Relaxed point defects in NaSiGe2P3 (Pmc21)

Each is one defect in a periodic cell, named by the atoms that it adds and removes. Nearby atoms may have rearranged, and its site needn't be the most stable one. Unless it was free, the lattice is the bulk crystal's, which may come from another functional.

Ge in place of one Na atom (Ge17Na7P24Si8, charge -3), loosely relaxed in r2SCAN:
56
Lattice="7.1891 8.4182 0 7.1891 -8.4182 0 7.1891 0 -10.2482" pbc="T T T"
Ge 16.175 -4.849 -10.131
Si 14.429 -1.755 -10.101
Si 17.922 -1.756 -10.101
Si 10.807 -1.592 -10.145
Si 14.355 6.827 -10.146
Na 16.176 2.994 -9.383
Na 12.901 -5.396 -9.315
P 14.391 0.372 -9.271
P 17.959 0.37 -9.269
P 7.183 0.47 -9.282
P 10.789 0.469 -9.283
Na 12.258 3.018 -9.314
P 10.794 -3.158 -8.546
P 14.364 5.26 -8.548
P 14.308 -3.16 -8.365
P 10.85 5.258 -8.364
Ge 12.57 -0.066 -7.8
Ge 16.174 -0.108 -7.782
Ge 19.78 -0.068 -7.8
Ge 8.986 -0.006 -7.832
Ge 8.984 -2.469 -7.128
Ge 12.51 -2.456 -7.01
Ge 16.172 -2.519 -7.01
Ge 12.649 5.96 -7.009
P 12.576 -6.532 -6.431
P 16.176 1.832 -6.409
P 8.987 1.888 -6.413
P 12.586 1.887 -6.432
Si 10.811 -6.884 -5.089
Si 7.2 1.536 -5.061
Si 10.774 1.535 -5.062
Si 14.351 1.533 -5.09
Na 5.457 -2.957 -4.098
Na 12.521 -2.956 -4.105
Na 8.992 5.418 -4.088
Na 8.992 -2.899 -4.049
P 3.617 -0.465 -4.033
P 14.356 -0.465 -4.031
P 7.244 -0.424 -4.006
P 10.731 -0.423 -4.007
P 7.148 3.205 -3.572
P 10.828 3.205 -3.573
P 7.18 -5.28 -3.538
P 10.793 -5.28 -3.536
Ge 8.987 -8.362 -2.604
Ge 5.438 0.08 -2.587
Ge 12.535 0.08 -2.586
Ge 8.987 0.095 -2.414
Ge 8.989 2.621 -2.163
Ge 8.984 -5.892 -2.085
Ge 5.403 2.608 -2.035
Ge 12.572 2.607 -2.035
P 5.418 -1.895 -1.243
P 12.554 -1.896 -1.243
P 8.987 6.531 -1.245
P 8.987 -2.702 -0.968

Ge in place of one Na atom (Ge17Na7P24Si8, charge -2, atomic moments summing to 0.4 μB), loosely relaxed in r2SCAN:
56
Lattice="7.1891 8.4182 0 7.1891 -8.4182 0 7.1891 0 -10.2482" pbc="T T T"
Ge 16.175 -4.789 -10.106
Si 14.413 -1.725 -10.11
Si 17.938 -1.724 -10.111
Si 10.803 -1.572 -10.137
Si 14.359 6.848 -10.137
Na 16.165 3.009 -9.391
Na 12.759 -5.408 -9.27
P 14.403 0.382 -9.261
P 17.947 0.383 -9.261
P 7.179 0.487 -9.251
P 10.794 0.485 -9.252
Na 12.403 3.006 -9.262
P 10.781 -3.145 -8.547
P 14.376 5.277 -8.546
P 14.307 -3.171 -8.413
P 10.851 5.247 -8.415
Ge 12.581 -0.076 -7.788
Ge 16.174 -0.122 -7.776
Ge 19.77 -0.074 -7.788
Ge 8.987 0.002 -7.807
Ge 8.984 -2.463 -7.113
Ge 16.174 -2.561 -7.042
Ge 12.508 -2.484 -7.023
Ge 12.646 5.936 -7.023
P 12.579 -6.546 -6.43
P 16.176 1.823 -6.407
P 8.987 1.904 -6.405
P 12.583 1.87 -6.431
Si 10.804 -6.899 -5.084
Si 7.204 1.538 -5.054
Si 10.77 1.539 -5.055
Si 14.359 1.519 -5.085
Na 5.455 -2.962 -4.1
Na 12.522 -2.96 -4.105
Na 8.994 -2.904 -4.054
Na 8.991 5.399 -4.103
P 3.621 -0.483 -4.049
P 14.353 -0.482 -4.048
P 7.245 -0.429 -4.015
P 10.733 -0.426 -4.013
P 7.138 3.205 -3.558
P 10.835 3.207 -3.561
P 7.175 -5.29 -3.525
P 10.799 -5.293 -3.52
Ge 16.176 0.028 -2.632
Ge 5.437 0.072 -2.602
Ge 12.539 0.079 -2.599
Ge 8.988 0.106 -2.435
Ge 8.989 2.624 -2.158
Ge 8.984 -5.927 -2.131
Ge 5.41 2.582 -2.02
Ge 12.564 2.59 -2.023
P 5.408 -1.889 -1.246
P 12.566 -1.885 -1.246
P 8.986 6.542 -1.235
P 8.986 -2.599 -1.005

Ge in place of one P atom (Ge17Na8P23Si8, charge +1), relaxed in r2SCAN:
56
Lattice="7.1891 8.4182 0 7.1891 -8.4182 0 7.1891 0 -10.2482" pbc="T T T"
Si 10.799 -1.489 -10.167
Si 17.96 -1.488 -10.166
Si 14.378 6.878 -10.241
Si 14.381 -1.48 -10.135
Ge 14.378 -7.689 -9.428
P 10.858 0.598 -9.268
P 17.9 0.599 -9.267
Na 12.542 -5.197 -9.234
Na 16.218 -5.197 -9.235
P 14.381 0.582 -9.212
Na 12.602 3.142 -9.238
Na 16.156 3.145 -9.239
P 14.379 5.404 -8.58
P 10.788 -3.008 -8.538
P 14.378 -3.017 -8.514
P 10.783 5.408 -8.54
Ge 9.025 0.19 -7.882
Ge 19.733 0.19 -7.879
Ge 12.597 0.034 -7.778
Ge 16.164 0.036 -7.775
Ge 8.988 -2.248 -7.174
Ge 12.581 6.17 -7.174
Ge 12.578 -2.395 -7.064
Ge 16.182 -2.394 -7.069
P 12.552 -6.452 -6.323
P 12.591 1.9 -6.302
P 16.167 1.905 -6.302
P 9.019 1.965 -6.325
Si 10.778 -6.925 -4.987
Si 7.191 1.509 -5.048
Si 10.79 1.494 -4.985
Si 14.379 1.452 -4.984
Na 12.568 -3.202 -4.183
Na 8.99 -3.138 -4.161
Na 9.007 5.218 -4.184
Na 12.585 5.28 -4.159
P 3.632 -0.592 -4.136
P 7.19 -0.562 -4.131
P 10.749 -0.592 -4.134
P 14.379 -0.639 -4.139
P 7.191 3.056 -3.429
P 7.19 -5.434 -3.325
P 10.758 -5.399 -3.335
P 10.811 3.02 -3.334
Ge 12.562 -0.167 -2.704
Ge 5.409 -0.042 -2.664
Ge 8.971 -0.04 -2.663
Ge 9.008 8.249 -2.705
Ge 8.965 -6.206 -1.966
Ge 12.604 2.213 -1.964
Ge 5.422 2.4 -1.957
Ge 8.959 2.4 -1.956
P 12.541 -2.01 -1.257
P 9.026 6.408 -1.256
P 5.414 -1.915 -1.226
P 8.969 -1.914 -1.227

Ge in place of one P atom (Ge17Na8P23Si8, charge +3), relaxed in r2SCAN:
56
Lattice="7.1891 8.4182 0 7.1891 -8.4182 0 7.1891 0 -10.2482" pbc="T T T"
Si 10.746 -1.44 -10.18
Si 18.009 -1.44 -10.179
Ge 14.379 -7.411 -10.144
Si 14.378 -1.408 -10.122
P 10.682 0.686 -9.304
P 14.378 0.69 -9.254
P 18.074 0.686 -9.301
Na 12.527 -5.049 -9.151
Na 16.234 -5.049 -9.156
Na 12.609 3.278 -9.243
Na 16.146 3.275 -9.243
P 14.376 5.579 -8.642
P 10.738 -2.901 -8.505
P 14.378 -2.901 -8.472
P 10.824 5.518 -8.504
Ge 12.551 0.154 -7.808
Ge 16.204 0.155 -7.806
Ge 12.63 -8.218 -7.733
Ge 8.939 0.2 -7.733
Ge 8.916 -2.272 -7.106
Ge 12.541 -2.256 -7.07
Ge 16.212 -2.255 -7.067
Ge 12.648 6.146 -7.106
P 12.583 -6.366 -6.256
P 12.569 1.974 -6.292
P 16.186 1.976 -6.291
P 8.984 2.054 -6.256
Si 10.773 -6.921 -4.952
Si 14.378 1.416 -5.039
Si 10.794 1.497 -4.952
Si 7.189 1.541 -4.946
Na 12.548 -3.38 -4.328
P 14.377 -0.747 -4.327
Na 9.024 5.038 -4.326
P 3.691 -0.635 -4.229
P 10.686 -0.636 -4.231
Na 8.962 -3.187 -4.073
P 7.188 -0.563 -4.118
Na 12.612 5.232 -4.069
P 7.189 -5.536 -3.306
P 7.188 3.049 -3.299
P 10.724 -5.462 -3.197
P 10.845 2.956 -3.197
Ge 12.554 -0.397 -2.88
Ge 9.011 8.026 -2.88
Ge 5.402 -0.067 -2.664
Ge 8.976 -0.067 -2.666
Ge 8.907 -6.505 -2.046
Ge 12.662 1.91 -2.047
Ge 5.414 2.326 -1.857
Ge 8.964 2.328 -1.86
P 12.524 -2.109 -1.309
P 9.041 6.311 -1.311
P 5.397 -1.899 -1.184
P 8.981 -1.898 -1.185
Si 7.189 6.957 -0.164

Ge in place of one P atom (Ge17Na8P23Si8, charge -1), relaxed in r2SCAN:
56
Lattice="7.1891 8.4182 0 7.1891 -8.4182 0 7.1891 0 -10.2482" pbc="T T T"
Si 10.79 -1.576 -10.172
Si 14.387 -1.497 -10.166
Si 17.965 -1.499 -10.163
Si 14.376 6.844 -10.175
Na 12.593 -5.357 -9.263
Na 16.176 -5.364 -9.287
Na 12.571 3.062 -9.265
P 7.184 0.478 -9.218
P 10.792 0.477 -9.216
P 14.379 0.527 -9.19
P 17.977 0.527 -9.189
Na 16.183 3.107 -9.248
P 14.384 -3.075 -8.582
P 10.785 5.341 -8.58
P 10.826 -3.099 -8.527
P 14.337 5.319 -8.531
Ge 8.987 -0.058 -7.782
Ge 16.178 -0.027 -7.754
Ge 12.591 8.373 -7.75
Ge 12.575 -0.044 -7.749
Ge 8.985 -2.507 -7.103
Ge 12.616 -2.497 -7.065
Ge 16.179 -2.49 -7.123
Ge 12.553 5.92 -7.06
P 12.597 -6.533 -6.38
P 8.989 1.861 -6.383
P 12.568 1.888 -6.381
P 16.177 1.884 -6.363
Si 10.8 -6.87 -5.033
Si 7.196 1.527 -5.037
Si 10.782 1.53 -5.035
Si 14.365 1.547 -5.034
Na 8.987 5.348 -4.239
Na 8.993 -3.054 -4.14
Na 12.591 -3.039 -4.106
P 3.604 -0.483 -4.111
P 7.197 -0.505 -4.08
P 10.782 -0.504 -4.082
P 14.374 -0.484 -4.112
Na 12.577 5.382 -4.099
P 7.189 3.122 -3.464
P 10.787 3.126 -3.464
P 7.196 -5.297 -3.447
P 10.781 -5.296 -3.446
Ge 5.388 0.037 -2.642
Ge 12.591 0.035 -2.643
Ge 16.177 -0.02 -2.632
Ge 8.99 0.057 -2.627
Ge 8.987 -5.955 -1.996
Ge 5.394 2.507 -1.997
Ge 8.989 2.544 -1.994
Ge 12.581 2.506 -1.999
Ge 8.99 6.27 -1.371
P 5.426 -1.869 -1.245
P 8.988 -1.868 -1.247
P 12.547 -1.87 -1.243

Ge in place of one P atom (Ge17Na8P23Si8, charge +2, atomic moments summing to 0.5 μB), loosely relaxed in r2SCAN:
56
Lattice="7.1891 8.4182 0 7.1891 -8.4182 0 7.1891 0 -10.2482" pbc="T T T"
Si 10.74 -1.475 -10.184
Si 18.014 -1.475 -10.186
Si 14.378 -1.432 -10.144
Ge 14.378 -7.516 -9.927
P 10.64 0.612 -9.268
P 18.115 0.613 -9.27
Na 12.536 -5.124 -9.175
Na 16.224 -5.124 -9.186
P 14.379 0.64 -9.249
Na 12.595 3.18 -9.248
Na 16.165 3.178 -9.247
P 14.377 5.449 -8.636
P 10.747 -2.969 -8.532
P 14.379 -2.948 -8.514
P 10.818 5.448 -8.535
Ge 12.546 0.086 -7.792
Ge 16.212 0.084 -7.792
Ge 5.501 0.073 -7.702
Ge 8.875 0.072 -7.7
Ge 8.92 -2.408 -7.101
Ge 12.547 -2.337 -7.082
Ge 16.21 -2.338 -7.081
Ge 12.643 6.01 -7.103
P 12.599 -6.436 -6.314
P 12.562 1.943 -6.332
P 16.193 1.943 -6.333
P 8.967 1.983 -6.316
Si 10.789 -6.909 -4.994
Si 10.777 1.512 -4.993
Si 14.378 1.463 -5.047
Si 7.189 1.551 -4.966
P 14.378 -0.654 -4.251
Na 12.558 -3.229 -4.229
P 3.663 -0.588 -4.183
P 10.714 -0.586 -4.182
Na 9.019 5.189 -4.23
Na 8.964 -3.141 -4.095
P 7.188 -0.531 -4.095
Na 12.607 5.275 -4.094
P 7.188 -5.455 -3.36
P 10.759 -5.395 -3.316
P 10.807 3.023 -3.312
P 7.191 3.089 -3.35
Ge 12.564 -0.228 -2.797
Ge 9.003 8.188 -2.798
Ge 5.394 -0.015 -2.65
Ge 8.982 -0.015 -2.65
Ge 8.947 -6.283 -2.013
Ge 12.62 2.137 -2.009
Ge 5.402 2.41 -1.911
Ge 8.976 2.407 -1.907
P 12.536 -2.052 -1.332
P 9.028 6.366 -1.33
P 5.39 -1.88 -1.208
P 8.987 -1.882 -1.209
Si 7.188 6.9 -0.106

Si in place of one Na atom (Ge16Na7P24Si9, charge +1), loosely relaxed in r2SCAN:
56
Lattice="7.1891 8.4182 0 7.1891 -8.4182 0 7.1891 0 -10.2482" pbc="T T T"
Si 10.794 -1.519 -10.163
Si 14.408 -1.538 -10.219
Si 17.929 -1.533 -10.219
Si 14.354 6.901 -10.163
Na 12.589 -5.374 -9.271
Na 12.546 3.041 -9.269
Na 16.161 3.074 -9.303
P 7.151 0.522 -9.224
P 10.811 0.518 -9.219
P 14.384 0.468 -9.212
P 17.953 0.474 -9.214
Si 16.166 -4.879 -8.897
P 10.769 -3.1 -8.587
P 14.458 -3.086 -8.561
P 10.69 5.335 -8.563
P 14.374 5.319 -8.588
Ge 12.587 -0.083 -7.759
Ge 19.753 -0.077 -7.764
Ge 8.979 -0.016 -7.828
Ge 16.17 0.001 -7.752
Ge 12.545 -2.572 -7.08
Ge 8.976 -2.46 -7.112
Ge 12.598 5.853 -7.083
Ge 16.17 -2.411 -6.986
P 12.544 -6.56 -6.386
P 8.98 1.895 -6.437
P 12.605 1.855 -6.385
P 16.169 1.896 -6.339
Si 7.168 1.554 -5.063
Si 10.791 1.555 -5.063
Si 10.769 -6.875 -4.991
Si 14.381 1.542 -4.991
Na 8.984 -3.093 -4.192
Na 12.592 -3.059 -4.089
P 7.174 -0.506 -4.144
P 10.787 -0.506 -4.147
Na 12.561 5.36 -4.099
P 3.573 -0.492 -4.043
P 14.385 -0.492 -4.039
Na 8.984 5.375 -4.016
P 7.185 3.119 -3.468
P 10.775 3.12 -3.469
P 7.173 -5.285 -3.406
P 10.786 -5.286 -3.403
Ge 8.981 0.025 -2.709
Ge 8.98 -8.351 -2.571
Ge 5.405 0.042 -2.643
Ge 12.553 0.046 -2.642
Ge 5.415 2.501 -1.981
Ge 8.98 2.477 -2.023
Ge 12.544 2.505 -1.981
Ge 8.979 -5.868 -1.916
P 5.399 -1.892 -1.264
P 8.98 -1.911 -1.332
P 12.56 -1.888 -1.263
P 8.979 6.544 -1.23

Si in place of one Na atom (Ge16Na7P24Si9, charge +3), loosely relaxed in r2SCAN:
56
Lattice="7.1891 8.4182 0 7.1891 -8.4182 0 7.1891 0 -10.2482" pbc="T T T"
Si 14.419 -1.543 -10.178
Si 17.918 -1.542 -10.175
Si 10.808 -1.511 -10.145
Si 14.34 6.908 -10.143
Na 12.601 -5.332 -9.285
P 7.13 0.564 -9.263
P 10.826 0.563 -9.263
Na 12.541 3.089 -9.28
Na 16.164 3.114 -9.296
P 14.378 0.501 -9.233
P 17.955 0.502 -9.232
Si 16.171 -4.794 -8.704
P 10.779 -3.076 -8.553
P 14.368 5.345 -8.55
P 14.453 -3.036 -8.45
P 10.694 5.385 -8.444
Ge 8.978 0.049 -7.898
Ge 12.583 -0.041 -7.777
Ge 19.751 -0.039 -7.777
Ge 16.166 0.076 -7.769
Ge 8.981 -2.371 -7.125
Ge 12.526 -2.495 -7.028
Ge 12.621 5.927 -7.025
Ge 16.166 -2.287 -6.905
P 8.98 1.964 -6.486
P 12.531 -6.519 -6.388
P 12.616 1.896 -6.385
P 16.169 1.946 -6.313
Si 7.162 1.576 -5.088
Si 10.796 1.574 -5.087
Si 10.771 -6.889 -4.998
Si 14.377 1.528 -4.998
Na 8.986 -3.111 -4.233
P 7.195 -0.523 -4.207
P 10.764 -0.523 -4.203
Na 12.606 -3.088 -4.088
P 3.591 -0.53 -4.074
P 14.368 -0.529 -4.072
Na 12.551 5.332 -4.093
Na 8.98 5.334 -4.003
P 7.203 3.101 -3.453
P 10.757 3.103 -3.455
P 7.158 -5.294 -3.397
P 10.804 -5.296 -3.395
Ge 5.436 -0.049 -2.679
Ge 8.978 -0.046 -2.728
Ge 12.524 -0.05 -2.677
Ge 8.98 8.335 -2.624
Ge 8.98 -6.043 -2.087
Ge 5.436 2.403 -2.036
Ge 8.98 2.404 -2.022
Ge 12.525 2.406 -2.04
P 8.981 -1.957 -1.298
P 5.414 -1.934 -1.236
P 12.545 -1.934 -1.233
P 8.979 6.498 -1.189

Si in place of one Na atom (Ge16Na7P24Si9, charge -1), loosely relaxed in r2SCAN:
56
Lattice="7.1891 8.4182 0 7.1891 -8.4182 0 7.1891 0 -10.2482" pbc="T T T"
Si 14.391 -1.526 -10.205
Si 17.945 -1.524 -10.205
Si 10.782 -1.529 -10.122
Si 14.365 6.887 -10.124
Si 16.169 -4.558 -9.541
Na 16.173 3.083 -9.28
Na 12.643 -5.399 -9.214
P 7.152 0.514 -9.208
P 10.806 0.518 -9.208
P 14.383 0.493 -9.211
P 17.953 0.493 -9.208
Na 12.51 3.022 -9.217
P 14.417 -3.137 -8.672
P 10.724 5.282 -8.673
P 10.773 -3.089 -8.519
P 14.373 5.33 -8.519
Ge 16.167 -0.079 -7.767
Ge 8.979 0.038 -7.793
Ge 12.583 -0.079 -7.747
Ge 12.564 8.335 -7.746
Ge 16.164 -2.569 -7.102
Ge 12.592 -2.548 -7.079
Ge 8.979 -2.408 -7.061
Ge 12.554 5.865 -7.075
P 12.565 -6.565 -6.373
P 16.171 1.842 -6.357
P 8.978 1.912 -6.357
P 12.584 1.856 -6.371
Si 10.773 -6.895 -5.003
Si 7.19 1.523 -5.026
Si 10.768 1.525 -5.026
Si 14.378 1.524 -5.005
Na 8.984 -3.054 -4.139
Na 12.568 -3.044 -4.102
P 3.589 -0.514 -4.054
P 7.179 -0.504 -4.074
P 10.78 -0.502 -4.073
P 14.371 -0.512 -4.056
Na 8.978 5.364 -4.091
Na 12.589 5.372 -4.097
P 7.16 3.13 -3.465
P 10.793 3.132 -3.464
P 7.185 -5.303 -3.415
P 10.775 -5.3 -3.418
Ge 8.979 -8.39 -2.586
Ge 5.388 0.048 -2.625
Ge 12.574 0.049 -2.626
Ge 8.979 0.052 -2.624
Ge 5.397 2.516 -1.969
Ge 8.976 2.533 -2.019
Ge 12.558 2.517 -1.97
Ge 8.982 -5.9 -1.918
P 8.979 -1.978 -1.269
P 5.376 -1.869 -1.244
P 12.58 -1.867 -1.246
P 8.98 6.51 -1.202

Si in place of one Na atom (Ge16Na7P24Si9, charge -3), loosely relaxed in r2SCAN:
56
Lattice="7.1891 8.4182 0 7.1891 -8.4182 0 7.1891 0 -10.2482" pbc="T T T"
Si 16.138 -4.803 -10.194
Si 14.43 -1.768 -10.101
Si 17.919 -1.767 -10.104
Si 10.807 -1.592 -10.135
Si 14.354 6.823 -10.139
Na 16.182 2.987 -9.383
Na 12.931 -5.411 -9.321
P 14.4 0.359 -9.264
P 17.956 0.357 -9.263
P 7.185 0.461 -9.267
P 10.788 0.468 -9.268
Na 12.252 3.009 -9.316
P 10.799 -3.162 -8.54
P 14.364 5.254 -8.545
P 14.308 -3.174 -8.363
P 10.848 5.237 -8.372
Ge 12.576 -0.073 -7.795
Ge 16.178 -0.12 -7.771
Ge 8.987 -0.004 -7.816
Ge 12.587 8.339 -7.792
Ge 8.985 -2.47 -7.128
Ge 12.515 -2.463 -7.005
Ge 16.175 -2.541 -7.013
Ge 12.643 5.944 -7.011
P 12.577 -6.537 -6.427
P 16.179 1.832 -6.406
P 8.988 1.896 -6.409
P 12.591 1.883 -6.431
Si 10.812 -6.875 -5.08
Si 7.202 1.541 -5.057
Si 10.777 1.541 -5.061
Si 14.357 1.543 -5.083
Na 5.45 -2.93 -4.101
Na 12.542 -2.934 -4.098
Na 8.999 5.441 -4.078
Na 8.997 -2.878 -4.046
P 3.615 -0.443 -4.007
P 7.247 -0.416 -3.999
P 10.739 -0.416 -4.002
P 14.369 -0.446 -4.01
P 7.156 3.214 -3.57
P 10.828 3.216 -3.578
P 7.181 -5.258 -3.543
P 10.802 -5.259 -3.539
Ge 8.99 -8.328 -2.575
Ge 5.447 0.086 -2.573
Ge 12.538 0.088 -2.576
Ge 8.995 0.097 -2.405
Ge 8.996 2.626 -2.164
Ge 8.988 -5.843 -2.075
Ge 5.411 2.617 -2.037
Ge 12.573 2.62 -2.042
P 5.416 -1.899 -1.238
P 12.556 -1.897 -1.242
P 8.989 6.547 -1.239
P 8.979 -2.747 -0.966

Si in place of one Na atom (Ge16Na7P24Si9, charge +2, atomic moments summing to 0.6 μB), loosely relaxed in r2SCAN:
56
Lattice="7.1891 8.4182 0 7.1891 -8.4182 0 7.1891 0 -10.2482" pbc="T T T"
Si 10.811 -1.511 -10.163
Si 14.417 -1.543 -10.204
Si 17.92 -1.543 -10.202
Si 14.337 6.906 -10.161
Na 12.598 -5.334 -9.276
P 7.135 0.545 -9.251
P 10.82 0.546 -9.251
Na 12.547 3.085 -9.273
Na 16.167 3.111 -9.305
P 14.381 0.482 -9.229
P 17.952 0.482 -9.229
Si 16.168 -4.802 -8.733
P 10.775 -3.074 -8.574
P 14.373 5.344 -8.57
P 14.454 -3.036 -8.477
P 10.692 5.382 -8.475
Ge 8.977 0.008 -7.88
Ge 12.584 -0.058 -7.775
Ge 19.749 -0.057 -7.775
Ge 16.167 0.055 -7.764
Ge 8.981 -2.421 -7.109
Ge 12.52 -2.521 -7.039
Ge 12.627 5.899 -7.039
Ge 16.167 -2.317 -6.917
P 8.98 1.933 -6.491
P 12.531 -6.537 -6.389
P 12.616 1.879 -6.388
P 16.169 1.929 -6.323
Si 7.163 1.57 -5.087
Si 10.795 1.569 -5.086
Si 10.769 -6.891 -4.995
Si 14.38 1.528 -4.996
Na 8.988 -3.119 -4.221
P 7.193 -0.515 -4.191
P 10.768 -0.514 -4.188
Na 12.607 -3.082 -4.088
P 3.594 -0.52 -4.059
P 14.366 -0.519 -4.058
Na 12.548 5.335 -4.091
Na 8.979 5.332 -4
P 7.197 3.094 -3.457
P 10.759 3.095 -3.457
P 7.143 -5.299 -3.4
P 10.818 -5.302 -3.396
Ge 5.436 0.005 -2.664
Ge 8.979 -0.004 -2.721
Ge 12.525 0.008 -2.664
Ge 8.98 8.366 -2.612
Ge 8.977 -6.01 -2.067
Ge 8.978 2.442 -1.998
Ge 5.444 2.453 -1.978
Ge 12.516 2.457 -1.982
P 5.412 -1.916 -1.262
P 8.98 -1.943 -1.322
P 12.546 -1.914 -1.261
P 8.979 6.504 -1.204

Si in place of one Na atom (Ge16Na7P24Si9, charge -2, atomic moments summing to 0.3 μB), loosely relaxed in r2SCAN:
56
Lattice="7.1891 8.4182 0 7.1891 -8.4182 0 7.1891 0 -10.2482" pbc="T T T"
Si 16.174 -4.725 -10.16
Si 14.415 -1.736 -10.113
Si 17.939 -1.736 -10.114
Si 10.805 -1.569 -10.13
Si 14.358 6.848 -10.128
Na 16.18 2.998 -9.38
Na 12.774 -5.431 -9.276
P 14.412 0.367 -9.252
P 17.944 0.367 -9.253
Na 12.405 2.983 -9.268
P 7.179 0.482 -9.237
P 10.798 0.484 -9.24
P 10.784 -3.146 -8.545
P 14.378 5.271 -8.544
P 14.312 -3.198 -8.429
P 10.851 5.217 -8.433
Ge 12.587 -0.087 -7.78
Ge 16.178 -0.141 -7.764
Ge 8.989 0.005 -7.797
Ge 12.578 8.331 -7.778
Ge 16.178 -2.596 -7.052
Ge 8.986 -2.461 -7.114
Ge 12.519 -2.5 -7.027
Ge 12.641 5.917 -7.026
P 12.574 -6.55 -6.428
P 16.179 1.819 -6.404
P 8.988 1.911 -6.402
P 12.592 1.867 -6.427
Si 10.802 -6.888 -5.071
Si 7.202 1.546 -5.054
Si 10.774 1.546 -5.055
Si 14.366 1.53 -5.073
Na 5.452 -2.935 -4.096
Na 8.996 -2.885 -4.063
Na 12.532 -2.94 -4.103
Na 8.996 5.427 -4.092
P 3.614 -0.46 -4.021
P 14.364 -0.46 -4.021
P 7.242 -0.418 -4.008
P 10.736 -0.416 -4.01
P 7.145 3.216 -3.561
P 10.834 3.217 -3.563
P 7.175 -5.267 -3.521
P 10.803 -5.268 -3.517
Ge 8.989 -8.356 -2.594
Ge 5.44 0.085 -2.586
Ge 12.537 0.086 -2.588
Ge 8.99 0.114 -2.43
Ge 8.99 2.632 -2.157
Ge 8.987 -5.878 -2.112
Ge 5.418 2.601 -2.023
Ge 12.561 2.599 -2.027
P 5.407 -1.886 -1.243
P 12.569 -1.885 -1.245
P 8.987 6.556 -1.226
P 8.987 -2.635 -1.005

Si in place of one P atom (Ge16Na8P23Si9, charge +1), loosely relaxed in r2SCAN:
56
Lattice="7.1891 8.4182 0 7.1891 -8.4182 0 7.1891 0 -10.2482" pbc="T T T"
Si 10.832 -1.603 -10.141
Si 14.39 -1.494 -10.145
Si 17.954 -1.493 -10.143
Si 14.319 6.814 -10.138
Na 16.171 -5.361 -9.285
Na 12.575 -5.339 -9.257
P 10.775 0.49 -9.251
Na 12.574 3.082 -9.255
Na 16.167 3.113 -9.253
P 7.188 0.489 -9.248
P 14.374 0.555 -9.218
P 17.966 0.557 -9.217
P 14.372 -3.07 -8.552
P 10.778 5.349 -8.55
P 10.808 -3.104 -8.476
P 14.342 5.313 -8.474
Ge 8.983 -0.043 -7.807
Ge 12.568 -0.009 -7.789
Ge 16.17 0.003 -7.776
Ge 19.771 -0.007 -7.788
Ge 8.981 -2.461 -7.068
Ge 12.602 -2.437 -7.062
Ge 16.168 -2.446 -7.115
Ge 12.546 5.984 -7.061
P 12.587 -6.518 -6.381
P 8.982 1.865 -6.394
P 12.564 1.899 -6.381
P 16.17 1.895 -6.367
Si 7.188 1.524 -5.054
Si 10.775 1.524 -5.053
Si 10.786 -6.895 -5.048
Si 14.365 1.522 -5.048
Na 8.983 5.314 -4.26
P 3.615 -0.54 -4.151
P 14.349 -0.542 -4.152
Na 8.983 -3.075 -4.118
Na 12.558 -3.063 -4.121
P 7.201 -0.505 -4.077
P 10.761 -0.506 -4.078
Na 12.6 5.36 -4.115
P 7.158 3.123 -3.484
P 10.803 3.125 -3.484
P 7.187 -5.331 -3.441
P 10.776 -5.332 -3.44
Ge 5.376 -0.019 -2.653
Ge 12.588 -0.02 -2.656
Ge 8.982 8.251 -2.696
Ge 8.982 0.038 -2.617
Ge 8.981 -6.079 -2.078
Ge 8.98 2.571 -2.07
Ge 5.388 2.451 -2.015
Ge 12.573 2.451 -2.018
P 5.44 -1.909 -1.234
P 8.984 -1.873 -1.225
P 12.524 -1.909 -1.235
Si 8.98 6.351 -1.243

Si in place of one P atom (Ge16Na8P23Si9, charge +3), relaxed in r2SCAN:
56
Lattice="7.1891 8.4182 0 7.1891 -8.4182 0 7.1891 0 -10.2482" pbc="T T T"
Si 14.369 -7.411 -10.22
Si 10.745 -1.431 -10.191
Si 18.002 -1.428 -10.191
Si 14.374 -1.404 -10.124
P 10.691 0.701 -9.321
P 14.373 0.696 -9.251
P 18.055 0.703 -9.318
Na 16.234 -5.033 -9.165
Na 12.614 3.297 -9.245
Na 16.133 3.297 -9.244
Na 12.523 -5.034 -9.148
P 14.373 5.628 -8.659
P 10.732 -2.882 -8.51
P 14.376 -2.89 -8.47
P 10.824 5.54 -8.51
Ge 12.619 -8.187 -7.762
Ge 8.95 0.226 -7.755
Ge 12.546 0.157 -7.808
Ge 16.2 0.158 -7.807
Ge 12.535 -2.253 -7.066
Ge 16.213 -2.252 -7.062
Ge 8.909 -2.243 -7.117
Ge 12.649 6.18 -7.119
P 12.563 1.973 -6.286
P 16.184 1.975 -6.285
P 12.58 -6.354 -6.247
P 8.98 2.065 -6.249
Si 14.373 1.406 -5.04
Si 10.768 -6.924 -4.943
Si 7.186 1.538 -4.939
Si 10.79 1.494 -4.943
Na 12.545 -3.414 -4.347
P 14.374 -0.766 -4.35
Na 9.031 5.012 -4.33
P 3.698 -0.645 -4.243
P 10.671 -0.645 -4.242
Na 8.963 -3.202 -4.082
P 7.183 -0.569 -4.12
Na 12.607 5.216 -4.08
P 7.185 -5.562 -3.294
P 7.186 3.048 -3.293
P 10.704 -5.486 -3.164
P 10.855 2.931 -3.162
Ge 12.548 -0.423 -2.904
Ge 9.011 7.998 -2.905
Ge 5.398 -0.074 -2.665
Ge 8.97 -0.074 -2.666
Ge 8.877 -6.556 -2.028
Ge 12.683 1.86 -2.029
Ge 5.416 2.314 -1.847
Ge 8.953 2.313 -1.846
P 12.524 -2.108 -1.309
P 9.033 6.313 -1.311
P 5.395 -1.907 -1.186
P 8.974 -1.906 -1.187
Si 7.184 7.006 -0.184
